Relaxed crystal structures

Nd3PbN (Pm-3m), relaxed in r2SCAN:
{"group": "Pm-3m", "cell": {"a": 5.022}, "sites": [["Nd", "3c", 0, 0.5, 0.5], ["Pb", "1a", 0, 0, 0], ["N", "1b", 0.5, 0.5, 0.5]]}

Ti3TlN (Pm-3m), relaxed in PBEsol:
{"group": "Pm-3m", "cell": {"a": 4.158}, "sites": [["Ti", "3c", 0, 0.5, 0.5], ["Tl", "1a", 0, 0, 0], ["N", "1b", 0.5, 0.5, 0.5]]}
